Relaxed structures: I4/mcm Ta5Si3(110) on R-3m RbPrSe2(10-11)

4 cells of Ta5Si3(110) on 4 of RbPrSe2(10-11), with [001] along [2-31-1]; the film is strained by +3.1% and −4.5% in the plane and +0.8% along its normal. The learned potential PET-MAD placed the film on the substrate, for up to three pairs of terminations. DFT then relaxed up to 6 Å on each side of the interface, with the rest of the substrate held and the rest of the film rigid, and the same atoms of each slab alone.

The interface (20 Pr, 20 Rb, 40 Se, 48 Si and 80 Ta atoms), relaxed in r2SCAN+rVV10:
208
Lattice="-6.5667 -8.0227 0 10.9445 -8.0227 0 0 0 46.08" pbc="T T F"
Rb -0.034 -10.836 6.56
Rb -2.223 -2.813 6.56
Se -2.15 -8.441 7.439
Se 6.606 -8.441 7.439
Se 2.15 -8.507 7.478
Se -0.039 -0.484 7.478
Pr -4.394 -7.002 8.566
Pr 4.362 -7.002 8.566
Pr 0.017 -6.913 8.613
Pr 8.772 -6.913 8.613
Se -2.214 -4.981 9.414
Se 6.541 -4.981 9.414
Se 4.404 -13.073 9.471
Se 2.215 -5.05 9.471
Rb -2.228 -10.504 10.256
Rb 2.233 -10.521 10.271
Rb 6.528 -10.504 10.256
Rb 0.044 -2.498 10.271
Se -4.367 -7.984 11.308
Se -0.009 -7.987 11.316
Se 4.389 -7.984 11.308
Se 8.746 -7.987 11.316
Pr 4.378 -14.124 12.259
Pr -2.189 -6.102 12.259
Pr 2.189 -6.102 12.259
Pr 6.567 -6.102 12.259
Se 2.189 -12.323 13.251
Se 6.567 -12.323 13.251
Se 0 -4.3 13.251
Se 4.378 -4.3 13.251
Rb 0 -9.814 14.131
Rb 4.378 -9.814 14.131
Rb 8.756 -9.814 14.131
Rb 2.189 -1.792 14.131
Se 4.378 -15.329 15.01
Se -2.189 -7.306 15.01
Se 2.189 -7.306 15.01
Se 6.567 -7.306 15.01
Pr 2.189 -13.527 16.003
Pr -4.378 -5.504 16.003
Pr 0 -5.504 16.003
Pr 4.378 -5.504 16.003
Se 0 -11.726 16.995
Se 4.378 -11.726 16.995
Se -2.189 -3.703 16.995
Se 2.189 -3.703 16.995
Rb -2.189 -9.217 17.874
Rb 2.189 -9.217 17.874
Rb 6.567 -9.217 17.874
Rb 0 -1.194 17.874
Se -4.378 -6.709 18.754
Se 0 -6.709 18.754
Se 4.378 -6.709 18.754
Se 8.756 -6.709 18.754
Pr 2.176 -4.844 19.642
Pr 4.428 -12.939 19.799
Pr -2.186 -4.9 19.776
Pr 6.558 -4.921 19.796
Se 2.199 -11.278 20.926
Se 6.599 -11.075 20.873
Se 0.073 -3.385 20.951
Se 4.249 -3.352 21.079
Rb -0.019 -8.835 21.271
Rb 9.045 -8.641 21.378
Rb 4.171 -8.716 21.465
Se 6.623 -6.372 22.266
Se -2.249 -6.289 22.376
Se 4.588 -14.162 22.475
Rb -4.757 -8.988 22.602
Se 1.852 -7.127 23.511
Pr 6.852 -12.509 23.578
Pr 2.337 -12.807 23.67
Pr 4.155 -5.215 23.7
Rb 6.494 -8.869 23.973
Pr -0.072 -4.928 24.015
Rb -1.496 -8.727 24.146
Se -1.405 -2.229 24.179
Se -0.181 -11.524 24.361
Se 2.428 -3.125 25.13
Se 4.517 -11.162 25.195
Ta 1.625 -7.267 26.332
Ta 5.407 -13.356 26.52
Ta 0.427 -13.019 26.496
Ta -1.728 -11.26 26.522
Ta 8.697 -9.262 26.484
Ta 3.771 -8.986 26.54
Si -5.966 -7.959 26.491
Ta -3.336 -6.853 26.54
Si 4.32 -6.213 26.517
Si -2.794 -4.176 26.495
Ta -0.011 -2.8 26.463
Si 1.11 -9.989 26.552
Ta 2.814 -14.663 27.3
Ta 2.92 -11.739 27.327
Ta 6.217 -10.618 27.339
Ta -0.66 -5.481 27.254
Ta 2.266 -4.723 27.258
Ta -4.073 -9.528 27.385
Ta -0.817 -8.533 27.519
Ta 6.283 -7.643 27.452
Si 0.931 -6.758 28.821
Si 0.727 -3.405 28.849
Ta -1.915 -3.106 28.811
Ta -0.318 -1.038 28.847
Si 1.139 -13.556 28.892
Si 4.788 -12.63 28.885
Ta 0.241 -11.1 28.854
Si -2.323 -10.618 28.911
Si 4.503 -9.49 28.909
Ta 1.909 -9.139 28.932
Si 8.058 -8.713 28.91
Si -2.729 -7.572 28.912
Ta -5.251 -7.076 28.914
Ta 3.508 -7.082 28.881
Ta -3.586 -5.077 28.881
Ta 5.139 -5.08 28.856
Ta 2.932 -14.675 30.326
Ta 2.998 -11.538 30.343
Ta 6.243 -10.681 30.325
Ta -4.12 -9.513 30.339
Ta -0.877 -8.656 30.346
Ta 6.282 -7.522 30.335
Ta -0.813 -5.557 30.279
Ta 2.376 -4.665 30.313
Si 1.028 -10.138 31.222
Si -6.088 -8.108 31.21
Si 4.331 -6.086 31.2
Si -2.72 -4.063 31.188
Ta 0.004 -2.885 31.34
Ta 5.374 -13.327 31.363
Ta 0.552 -12.908 31.371
Ta -1.745 -11.325 31.37
Ta 8.677 -9.304 31.367
Ta 3.848 -8.89 31.382
Ta 1.562 -7.299 31.359
Ta -3.257 -6.862 31.381
Si 2.973 -13.109 32.421
Si 4.614 -11.105 32.407
Si -2.5 -9.099 32.407
Si 6.256 -9.098 32.421
Si -0.857 -7.092 32.421
Si 7.897 -7.093 32.407
Si 0.783 -5.088 32.407
Si 2.426 -3.081 32.421
Ta 3.745 -15.33 33.46
Ta 7.029 -11.319 33.46
Ta 2.197 -10.889 33.46
Ta -0.085 -9.313 33.46
Ta -4.917 -8.883 33.46
Ta 5.48 -6.878 33.46
Ta 3.198 -5.302 33.46
Ta -1.634 -4.872 33.46
Si -0.586 -12.108 33.619
Si 2.697 -8.097 33.619
Si -4.417 -6.091 33.619
Si -1.134 -2.08 33.619
Ta 1.385 -13.534 34.483
Ta 4.56 -12.685 34.485
Ta -2.553 -10.679 34.485
Ta 4.668 -9.522 34.483
Ta 7.844 -8.674 34.485
Ta -2.446 -7.517 34.483
Ta 0.73 -6.668 34.485
Ta 0.837 -3.505 34.483
Si 3.109 -14.753 35.939
Si 2.824 -11.477 35.937
Si 6.392 -10.742 35.939
Si -4.29 -9.471 35.937
Ta 1.863 -9.075 35.948
Si -0.722 -8.736 35.939
Si 6.107 -7.466 35.937
Ta -5.251 -7.069 35.948
Si -1.007 -5.46 35.937
Ta 5.146 -5.064 35.948
Si 2.562 -4.725 35.939
Ta -1.968 -3.058 35.948
Ta 0.246 -11.131 35.953
Ta 3.529 -7.12 35.953
Ta -3.585 -5.114 35.953
Ta -0.301 -1.103 35.953
Ta 1.38 -13.527 37.388
Ta 4.569 -12.687 37.379
Ta -2.545 -10.681 37.379
Ta 4.664 -9.516 37.388
Ta 7.852 -8.676 37.379
Ta -2.45 -7.51 37.388
Ta 0.738 -6.67 37.379
Ta 0.833 -3.499 37.388
Ta 3.721 -15.309 38.388
Si -0.593 -12.114 38.38
Ta 7.005 -11.297 38.388
Ta 2.23 -10.912 38.388
Ta -0.109 -9.292 38.388
Ta -4.884 -8.906 38.388
Si 2.69 -8.102 38.38
Ta 5.513 -6.9 38.388
Si -4.424 -6.097 38.38
Ta 3.174 -5.28 38.388
Ta -1.601 -4.895 38.388
Si -1.141 -2.085 38.38
Si 2.98 -13.111 39.503
Si 4.616 -11.109 39.508
Si -2.498 -9.103 39.508
Si 6.263 -9.099 39.503
Si -0.851 -7.094 39.503
Si 7.899 -7.097 39.508
Si 0.785 -5.092 39.508
Si 2.433 -3.082 39.503

The strained slab of I4/mcm Ta5Si3(110) alone (48 Si and 80 Ta atoms), relaxed in r2SCAN+rVV10:
128
Lattice="-6.5667 -8.0227 0 10.9445 -8.0227 0 0 0 26.88" pbc="T T F"
Si 1.063 -10.105 6.906
Si -6.051 -8.099 6.907
Si 4.349 -6.09 6.907
Si -2.765 -4.085 6.906
Ta 5.416 -13.263 6.974
Ta 0.538 -12.965 6.977
Ta -1.696 -11.257 6.976
Ta 8.701 -9.251 6.977
Ta 3.822 -8.954 6.974
Ta 1.586 -7.244 6.975
Ta -3.292 -6.949 6.976
Ta -0.01 -2.936 6.975
Ta 2.924 -14.627 7.856
Ta 3.035 -11.597 7.853
Ta 6.202 -10.622 7.851
Ta -4.082 -9.595 7.856
Ta -0.908 -8.612 7.855
Ta 6.314 -7.59 7.858
Ta -0.797 -5.582 7.855
Ta 2.374 -4.602 7.853
Ta 0.238 -11.092 9.327
Ta 1.891 -9.117 9.327
Ta -5.224 -7.111 9.328
Ta 3.52 -7.079 9.327
Ta -3.594 -5.074 9.326
Ta 5.173 -5.104 9.329
Ta -1.941 -3.099 9.328
Ta -0.31 -1.063 9.328
Si 1.171 -13.524 9.356
Si 4.784 -12.704 9.355
Si -2.327 -10.695 9.356
Si 4.458 -9.507 9.354
Si 8.069 -8.69 9.357
Si -2.658 -7.505 9.356
Si 0.953 -6.687 9.356
Si 0.626 -3.493 9.355
Ta 2.946 -14.685 10.793
Ta 3.013 -11.537 10.793
Ta 6.229 -10.673 10.791
Ta -4.101 -9.531 10.793
Ta -0.884 -8.668 10.792
Ta 6.296 -7.525 10.794
Ta -0.818 -5.52 10.793
Ta 2.398 -4.656 10.792
Si 1.064 -10.103 11.667
Si -6.051 -8.098 11.668
Si 4.345 -6.093 11.667
Si -2.769 -4.087 11.667
Ta 5.391 -13.321 11.829
Ta 0.569 -12.901 11.83
Ta -1.724 -11.316 11.829
Ta 8.673 -9.311 11.829
Ta 3.852 -8.891 11.829
Ta 1.56 -7.304 11.829
Ta -3.262 -6.885 11.829
Ta 0.021 -2.874 11.829
Si 2.98 -13.111 12.885
Si 4.621 -11.106 12.87
Si -2.493 -9.1 12.87
Si 6.264 -9.099 12.885
Si -0.85 -7.094 12.885
Si 7.905 -7.095 12.87
Si 0.791 -5.089 12.87
Si 2.433 -3.082 12.885
Ta 3.753 -15.332 13.923
Ta 7.036 -11.32 13.923
Ta 2.204 -10.89 13.923
Ta -0.078 -9.315 13.923
Ta -4.91 -8.885 13.923
Ta 5.488 -6.879 13.923
Ta 3.205 -5.303 13.923
Ta -1.626 -4.873 13.923
Si -0.579 -12.11 14.082
Si 2.704 -8.098 14.082
Si -4.41 -6.093 14.082
Si -1.126 -2.081 14.082
Ta 1.392 -13.535 14.946
Ta 4.568 -12.687 14.948
Ta -2.546 -10.681 14.948
Ta 4.675 -9.524 14.946
Ta 7.851 -8.675 14.948
Ta -2.439 -7.518 14.946
Ta 0.737 -6.669 14.948
Ta 0.845 -3.507 14.946
Si 3.116 -14.755 16.402
Si 2.831 -11.478 16.401
Ta 0.253 -11.132 16.416
Si 6.399 -10.743 16.402
Si -4.283 -9.473 16.401
Ta 1.87 -9.076 16.411
Si -0.714 -8.738 16.402
Si 6.115 -7.467 16.401
Ta -5.244 -7.071 16.411
Ta 3.537 -7.121 16.416
Si -0.999 -5.461 16.401
Ta -3.577 -5.115 16.416
Ta 5.154 -5.065 16.411
Si 2.569 -4.726 16.402
Ta -1.96 -3.059 16.411
Ta -0.294 -1.104 16.416
Ta 4.576 -12.689 17.842
Ta -2.538 -10.683 17.842
Ta 7.859 -8.677 17.842
Ta 0.745 -6.672 17.842
Ta 1.388 -13.529 17.852
Ta 4.671 -9.517 17.852
Ta -2.443 -7.512 17.852
Ta 0.84 -3.5 17.852
Si -0.586 -12.115 18.843
Si 2.697 -8.104 18.843
Si -4.417 -6.098 18.843
Si -1.133 -2.087 18.843
Ta 3.729 -15.31 18.851
Ta 7.012 -11.299 18.851
Ta 2.237 -10.913 18.851
Ta -0.102 -9.293 18.851
Ta -4.877 -8.908 18.851
Ta 5.521 -6.902 18.851
Ta 3.182 -5.282 18.851
Ta -1.593 -4.896 18.851
Si 2.987 -13.112 19.966
Si 4.623 -11.11 19.971
Si -2.491 -9.104 19.971
Si 6.27 -9.101 19.966
Si -0.844 -7.095 19.966
Si 7.907 -7.099 19.971
Si 0.793 -5.093 19.971
Si 2.44 -3.084 19.966

The interface (20 Pr, 20 Rb, 40 Se, 48 Si and 80 Ta atoms), relaxed in r2SCAN+rVV10:
208
Lattice="-6.5667 -8.0227 0 10.9445 -8.0227 0 0 0 46.08" pbc="T T F"
Rb -0.034 -10.836 6.814
Rb -2.223 -2.813 6.814
Se 2.15 -8.507 7.732
Se -2.15 -8.441 7.693
Se 6.606 -8.441 7.693
Se -0.039 -0.484 7.732
Pr -4.394 -7.002 8.821
Pr 4.362 -7.002 8.821
Pr 0.017 -6.913 8.867
Pr 8.772 -6.913 8.867
Se 4.404 -13.073 9.725
Se -2.214 -4.981 9.668
Se 2.215 -5.05 9.725
Se 6.541 -4.981 9.668
Rb -2.228 -10.504 10.51
Rb 2.233 -10.521 10.525
Rb 6.528 -10.504 10.51
Rb 0.044 -2.498 10.525
Se -4.367 -7.984 11.562
Se -0.009 -7.987 11.57
Se 4.389 -7.984 11.562
Se 8.746 -7.987 11.57
Pr 4.378 -14.124 12.513
Pr -2.189 -6.102 12.513
Pr 2.189 -6.102 12.513
Pr 6.567 -6.102 12.513
Se 2.189 -12.323 13.505
Se 6.567 -12.323 13.505
Se 0 -4.3 13.505
Se 4.378 -4.3 13.505
Rb 0 -9.814 14.385
Rb 4.378 -9.814 14.385
Rb 8.756 -9.814 14.385
Rb 2.189 -1.792 14.385
Se 4.378 -15.329 15.264
Se -2.189 -7.306 15.264
Se 2.189 -7.306 15.264
Se 6.567 -7.306 15.264
Pr 2.189 -13.527 16.257
Pr -4.378 -5.504 16.257
Pr 0 -5.504 16.257
Pr 4.378 -5.504 16.257
Se 0 -11.726 17.249
Se 4.378 -11.726 17.249
Se -2.189 -3.703 17.249
Se 2.189 -3.703 17.249
Rb -2.189 -9.217 18.129
Rb 2.189 -9.217 18.129
Rb 6.567 -9.217 18.129
Rb 0 -1.194 18.129
Se -4.378 -6.709 19.008
Se 0 -6.709 19.008
Se 4.378 -6.709 19.008
Se 8.756 -6.709 19.008
Pr 4.393 -12.968 20.042
Pr -2.234 -4.965 20.041
Pr 2.277 -4.899 20.036
Pr 6.52 -4.939 20.082
Se 2.182 -11.255 21.079
Se 0.013 -3.155 21.073
Rb 8.629 -8.813 21.198
Se 6.519 -11.294 21.265
Se -2.148 -11.249 21.374
Rb 0.21 -8.703 21.45
Rb 4.345 -8.847 22.108
Rb -4.437 -8.702 22.144
Se -2.199 -6.304 22.601
Se 4.234 -14.335 22.726
Se 2.304 -6.379 22.688
Se 6.523 -6.379 22.747
Pr 0.11 -4.794 23.519
Pr 2.051 -12.675 23.743
Pr 6.122 -12.561 24.193
Rb 8.855 -8.678 24.248
Rb -1.153 -8.887 24.31
Pr 4.348 -4.902 24.369
Se 1.983 -2.824 24.951
Se 1.758 -9.983 25.145
Se 5.579 -9.564 25.14
Se -2.008 -3.887 25.324
Ta 0.573 -12.035 26.637
Ta 3.643 -11.111 26.574
Ta 3.943 -8.061 26.595
Ta 6.735 -6.966 26.596
Ta -3.735 -9.037 26.652
Ta -3.202 -6.143 26.661
Ta -0.051 -2.18 26.656
Ta -0.26 -5.326 26.782
Si 2.054 -6.44 27.101
Si -1.684 -10.682 27.198
Si 5.594 -12.702 27.266
Si 8.879 -8.551 27.362
Ta 2.762 -13.735 27.542
Ta 1.376 -9.113 27.645
Ta -5.861 -7.422 27.635
Ta 2.241 -3.822 27.585
Ta 6.147 -9.84 27.705
Ta 4.605 -5.377 27.673
Ta -1.18 -7.95 27.765
Ta -2.519 -3.35 27.787
Si 2.071 -11.485 28.615
Si 3.722 -9.583 28.645
Si -3.509 -7.591 28.744
Si 5.371 -7.606 28.676
Si -1.806 -5.629 28.741
Si 6.991 -5.548 28.691
Si -0.133 -3.635 28.724
Si 1.428 -1.609 28.686
Ta 4.461 -11.83 29.63
Ta -0.369 -11.304 29.605
Ta -2.707 -9.84 29.648
Ta 0.654 -5.892 29.613
Ta 7.769 -7.777 29.673
Ta 2.965 -7.36 29.651
Ta -4.229 -5.354 29.666
Ta -0.945 -1.366 29.674
Si 3.925 -14.598 29.836
Si 7.233 -10.595 29.916
Si 0.146 -8.589 29.887
Si 3.379 -4.593 29.859
Ta 2.001 -13.122 30.701
Ta 2.124 -10.006 30.711
Ta 5.272 -9.164 30.724
Ta 5.387 -5.969 30.717
Ta -1.749 -4.015 30.744
Ta 1.434 -3.175 30.732
Ta -5.065 -8.029 30.753
Ta -1.851 -7.195 30.759
Ta 4.79 -13.629 32.188
Si 0.253 -11.96 32.188
Ta 6.4 -11.576 32.188
Si 3.819 -11.245 32.187
Ta -0.714 -9.57 32.188
Ta 8.073 -9.618 32.188
Si -3.295 -9.239 32.187
Si 3.537 -7.949 32.188
Ta 0.959 -7.612 32.188
Ta 9.684 -7.565 32.188
Si 7.102 -7.233 32.187
Si -3.577 -5.943 32.188
Ta 2.57 -5.559 32.188
Si -0.012 -5.227 32.187
Ta 4.243 -3.601 32.188
Si -0.294 -1.932 32.188
Ta 1.986 -13.177 33.646
Ta 2.088 -10.025 33.648
Ta 5.269 -9.166 33.646
Ta -5.026 -8.019 33.648
Ta -1.845 -7.16 33.646
Ta 5.371 -6.014 33.648
Ta -1.743 -4.008 33.648
Ta 1.438 -3.149 33.646
Si 3.951 -14.609 34.521
Si 7.234 -10.598 34.521
Si 0.12 -8.592 34.521
Si 3.404 -4.581 34.521
Ta 4.447 -11.809 34.668
Ta -0.372 -11.393 34.67
Ta -2.667 -9.803 34.668
Ta 7.731 -7.798 34.668
Ta 2.911 -7.381 34.67
Ta 0.617 -5.792 34.668
Ta -4.203 -5.375 34.67
Ta -0.919 -1.364 34.67
Si 3.679 -9.597 35.744
Si -3.435 -7.591 35.744
Si 6.962 -5.585 35.744
Si -0.152 -3.579 35.744
Si 2.037 -11.603 35.756
Si 5.321 -7.592 35.756
Si -1.793 -5.586 35.756
Si 1.49 -1.575 35.756
Ta 2.811 -13.843 36.71
Ta 6.095 -9.831 36.71
Ta 1.263 -9.363 36.707
Ta -1.019 -7.826 36.71
Ta -5.851 -7.357 36.707
Ta 4.546 -5.351 36.707
Ta 2.264 -3.814 36.71
Ta -2.567 -3.345 36.707
Si 5.589 -12.607 36.871
Si -1.525 -10.601 36.871
Si 8.873 -8.596 36.871
Si 1.759 -6.59 36.871
Ta 0.435 -12.009 37.868
Ta 3.639 -11.191 37.873
Ta -3.475 -9.185 37.873
Ta 3.718 -7.998 37.868
Ta 6.922 -7.179 37.873
Ta -3.396 -5.992 37.868
Ta -0.192 -5.173 37.873
Ta -0.113 -1.981 37.868
Ta 4.763 -13.585 39.1
Ta 6.426 -11.616 39.093
Ta -0.688 -9.61 39.093
Ta 8.046 -9.574 39.1
Ta 0.932 -7.568 39.1
Ta 9.709 -7.605 39.093
Ta 2.595 -5.599 39.093
Ta 4.215 -3.557 39.1
Si 2.182 -13.243 39.269
Si 1.891 -9.953 39.266
Si 5.465 -9.231 39.269
Si -5.223 -7.948 39.266
Si -1.649 -7.226 39.269
Si 5.174 -5.942 39.266
Si -1.94 -3.936 39.266
Si 1.635 -3.214 39.269

The strained slab of I4/mcm Ta5Si3(110) alone (48 Si and 80 Ta atoms), relaxed in r2SCAN+rVV10:
128
Lattice="-6.5667 -8.0227 0 10.9445 -8.0227 0 0 0 25.6" pbc="T T F"
Ta 0.615 -12.112 6.506
Ta 3.453 -11.056 6.506
Ta -3.661 -9.05 6.506
Ta 3.899 -8.101 6.505
Ta 6.737 -7.044 6.506
Ta -3.213 -6.094 6.505
Ta -0.376 -5.038 6.506
Ta 0.068 -2.083 6.506
Si 5.595 -12.584 7.046
Si -1.521 -10.579 7.046
Si 8.875 -8.575 7.046
Si 1.762 -6.569 7.046
Ta 2.732 -13.823 7.471
Ta 6.016 -9.81 7.471
Ta 1.336 -9.345 7.47
Ta -1.097 -7.804 7.47
Ta -5.778 -7.338 7.47
Ta 4.619 -5.333 7.471
Ta 2.185 -3.793 7.471
Ta -2.495 -3.328 7.471
Si 2.034 -11.584 8.539
Si 5.317 -7.572 8.539
Si -1.796 -5.566 8.54
Si 1.487 -1.554 8.539
Si 3.676 -9.578 8.554
Si -3.438 -7.572 8.554
Si 6.959 -5.566 8.555
Si -0.155 -3.56 8.555
Ta 4.446 -11.825 9.452
Ta -0.377 -11.342 9.453
Ta -2.668 -9.819 9.452
Ta 7.729 -7.814 9.452
Ta 2.906 -7.331 9.453
Ta 0.616 -5.807 9.452
Ta -4.207 -5.325 9.453
Ta -0.925 -1.313 9.453
Si 3.95 -14.591 9.669
Si 7.234 -10.58 9.669
Si 0.12 -8.574 9.669
Si 3.403 -4.563 9.669
Ta 1.985 -13.177 10.567
Ta 2.083 -9.99 10.567
Ta 5.268 -9.166 10.567
Ta -5.03 -7.984 10.567
Ta -1.845 -7.16 10.567
Ta 5.366 -5.979 10.567
Ta -1.747 -3.973 10.567
Ta 1.438 -3.148 10.567
Ta 4.787 -13.612 12.004
Si 0.25 -11.944 12.004
Ta 6.397 -11.559 12.004
Si 3.816 -11.228 12.003
Ta -0.717 -9.553 12.004
Ta 8.07 -9.601 12.004
Si -3.298 -9.222 12.003
Si 3.534 -7.932 12.004
Ta 0.956 -7.595 12.004
Ta 9.681 -7.548 12.004
Si 7.099 -7.216 12.003
Si -3.58 -5.926 12.004
Ta 2.567 -5.542 12.004
Si -0.015 -5.21 12.003
Ta 4.24 -3.584 12.004
Si -0.297 -1.915 12.004
Ta 1.983 -13.16 13.461
Ta 2.085 -10.008 13.463
Ta 5.266 -9.149 13.461
Ta -5.029 -8.002 13.463
Ta -1.848 -7.143 13.461
Ta 5.368 -5.997 13.463
Ta -1.746 -3.991 13.463
Ta 1.436 -3.132 13.461
Si 3.948 -14.592 14.337
Si 7.231 -10.581 14.337
Si 0.117 -8.575 14.337
Si 3.401 -4.564 14.337
Ta 4.444 -11.792 14.484
Ta -0.375 -11.376 14.486
Ta -2.669 -9.787 14.484
Ta 7.728 -7.781 14.484
Ta 2.908 -7.364 14.486
Ta 0.614 -5.775 14.484
Ta -4.206 -5.359 14.486
Ta -0.922 -1.347 14.486
Si 2.034 -11.586 15.572
Si 3.676 -9.58 15.56
Si -3.438 -7.574 15.56
Si 5.318 -7.575 15.572
Si -1.796 -5.569 15.572
Si 6.959 -5.568 15.56
Si -0.155 -3.563 15.56
Si 1.487 -1.558 15.572
Ta 2.808 -13.826 16.525
Ta 6.092 -9.814 16.525
Ta 1.26 -9.346 16.523
Ta -1.022 -7.809 16.525
Ta -5.854 -7.34 16.523
Ta 4.544 -5.334 16.523
Ta 2.261 -3.797 16.525
Ta -2.57 -3.329 16.523
Si 5.586 -12.59 16.687
Si -1.528 -10.585 16.687
Si 8.87 -8.579 16.687
Si 1.756 -6.573 16.687
Ta 0.432 -11.992 17.684
Ta 3.636 -11.174 17.689
Ta -3.478 -9.168 17.689
Ta 3.715 -7.981 17.684
Ta 6.919 -7.162 17.689
Ta -3.399 -5.975 17.684
Ta -0.195 -5.157 17.689
Ta -0.116 -1.964 17.684
Ta 4.76 -13.568 18.916
Ta 6.423 -11.599 18.909
Ta -0.691 -9.593 18.909
Ta 8.043 -9.557 18.916
Ta 0.929 -7.551 18.916
Ta 9.706 -7.588 18.909
Ta 2.592 -5.582 18.909
Ta 4.213 -3.54 18.916
Si 2.179 -13.226 19.085
Si 1.888 -9.936 19.081
Si 5.462 -9.214 19.085
Si -5.226 -7.931 19.081
Si -1.652 -7.209 19.085
Si 5.171 -5.925 19.081
Si -1.943 -3.919 19.081
Si 1.632 -3.197 19.085
